Relaxed surfaces of As2S3 (P21/c)

Miller indices refer to the conventional cell with roughly a = 4.3 Å, b = 9.6 Å, c = 12.2 Å, beta = 109.8°. A slab's termination, or an adsorbate's site, needn't be the most stable one. Unless it was free, the lattice is the bulk crystal's, which may come from another functional.

A (010) slab (16 As and 24 S atoms), relaxed in r2SCAN+rVV10:
40
Lattice="4.1013 0 0 -0.0947 11.3847 0 0 0 30.7131" pbc="T T F"
S 0.044 9.576 6.661
S 0.105 4.594 6.785
As 1.477 11.194 7.36
As 1.556 2.988 7.49
S 2.273 7.07 7.669
S 0.265 1.371 8.458
As 3.585 5.538 8.738
As 3.569 8.686 8.662
S 2.091 10.275 9.32
S 2.155 3.903 9.475
S 1.894 7.457 11.488
S 1.945 1.118 11.69
As 0.458 5.838 12.229
As 0.468 2.692 12.377
S 3.764 10.004 12.506
S 1.762 4.312 13.354
As 2.473 8.383 13.485
As 2.552 0.145 13.627
S 3.952 6.807 14.168
S 3.987 1.765 14.373
S 0.019 9.62 16.34
S 0.054 4.578 16.545
As 1.455 11.24 17.086
As 1.534 3.002 17.228
S 2.245 7.073 17.36
S 0.242 1.38 18.207
As 3.539 8.693 18.336
As 3.548 5.547 18.484
S 2.061 10.267 19.023
S 2.112 3.928 19.225
S 1.851 7.482 21.239
S 1.915 1.11 21.393
As 0.422 5.846 21.975
As 0.438 2.699 22.051
S 3.742 10.014 22.255
S 1.733 4.315 23.044
As 2.451 8.396 23.223
As 2.53 0.191 23.353
S 3.902 6.791 23.928
S 3.963 1.808 24.052

A (010) slab (24 As and 36 S atoms), relaxed in r2SCAN+rVV10 with the first 22 atoms held:
60
Lattice="4.1013 0 0 -0.0947 11.3847 0 0 0 40.0399" pbc="T T F"
S 4.037 1.727 14.446
S -0.03 9.658 16.267
S 0.003 4.551 16.458
As 1.417 11.252 17.012
As 1.493 3.005 17.142
S 2.22 7.08 17.254
S 0.216 1.388 18.122
As 3.496 8.697 18.234
As 3.515 5.56 18.365
S 2.006 10.243 18.918
S 2.068 3.966 19.11
S 1.939 7.419 20.93
S 2.001 1.141 21.122
As 0.492 5.825 21.675
As 0.51 2.688 21.806
S 3.79 9.997 21.918
S 1.787 4.304 22.786
As 2.513 8.38 22.898
As 2.59 0.132 23.028
S 4.004 6.834 23.582
S 4.037 1.727 23.773
S -0.03 9.658 25.594
S 0.064 9.595 6.674
S 0.129 4.615 6.8
As 1.497 11.212 7.373
As 1.578 3.007 7.505
S 2.296 7.089 7.68
S 0.286 1.39 8.472
As 3.59 8.705 8.676
As 3.605 5.558 8.752
S 2.113 10.295 9.334
S 2.181 3.917 9.49
S 1.936 7.439 11.469
S 1.983 1.13 11.729
As 0.504 5.822 12.228
As 0.498 2.682 12.449
S 3.803 10.005 12.488
S 1.805 4.311 13.384
As 2.511 8.38 13.46
As 2.596 0.123 13.645
S 3.992 6.813 14.152
S 0.014 4.572 25.888
As 1.411 11.261 26.395
As 1.495 3.005 26.579
S 2.202 7.073 26.656
S 0.204 1.38 27.552
As 3.509 8.703 27.591
As 3.502 5.563 27.812
S 2.024 10.255 28.311
S 2.071 3.946 28.571
S 1.826 7.467 30.55
S 1.894 1.089 30.706
As 0.401 5.827 31.288
As 0.416 2.68 31.364
S 3.72 9.995 31.568
S 1.71 4.295 32.36
As 2.429 8.378 32.535
As 2.51 0.172 32.667
S 3.877 6.77 33.24
S 3.942 1.79 33.366
